Relaxed structures: Pd4Ga3Ge

In Pd4Ga3Ge, a fraction x of the Ge atoms was replaced by Sn. Every composition used one cell of 16 atoms with 2 of these sites, and the atoms and the lattice relaxed.

Pd4Ga3Ge (R3), relaxed in r2SCAN (VASP):
{"group": "R3", "cell": {"a": 6.983, "c": 8.489}, "sites": [["Ga", "9b", 0.0435, 0.7765, 0.7553], ["Ge", "3a", 0, 0, 0.2986], ["Pd", "3a", 0, 0, 0.001], ["Pd", "9b", 0.0959, 0.407, 0.1863]]}

Pd4Ga3Ge (R3), relaxed in PBEsol (VASP):
{"group": "R3", "cell": {"a": 6.941, "c": 8.443}, "sites": [["Ga", "9b", 0.0432, 0.7759, 0.7554], ["Ge", "3a", 0, 0, 0.2982], ["Pd", "3a", 0, 0, 0], ["Pd", "9b", 0.0966, 0.4062, 0.1867]]}

Pd8Ga6SnGe (R3), relaxed in PBEsol (VASP):
{"group": "R3", "cell": {"a": 6.969, "c": 17.193}, "sites": [["Ga", "9b", 0.1081, 0.3996, 0.0441], ["Ga", "9b", 0.1113, 0.3993, 0.5436], ["Ge", "3a", 0, 0, 0.1485], ["Pd", "3a", 0, 0, 0.0002], ["Pd", "3a", 0, 0, 0.495], ["Pd", "9b", 0.0162, 0.7633, 0.2598], ["Pd", "9b", 0.0253, 0.7569, 0.7633], ["Sn", "3a", 0, 0, 0.6483]]}

Pd4Ga3Sn (R3), relaxed in r2SCAN (VASP):
{"group": "R3", "cell": {"a": 7.045, "c": 8.799}, "sites": [["Ga", "9b", 0.1116, 0.7118, 0.9128], ["Pd", "3a", 0, 0, 0.0084], ["Pd", "9b", 0.0137, 0.2575, 0.4745], ["Sn", "3a", 0, 0, 0.705]]}

Pd4Ga3Sn (R3), relaxed in PBEsol (VASP):
{"group": "R3", "cell": {"a": 7.0, "c": 8.746}, "sites": [["Ga", "9b", 0.1109, 0.7114, 0.9127], ["Pd", "3a", 0, 0, 0.0091], ["Pd", "9b", 0.0153, 0.258, 0.4744], ["Sn", "3a", 0, 0, 0.7052]]}
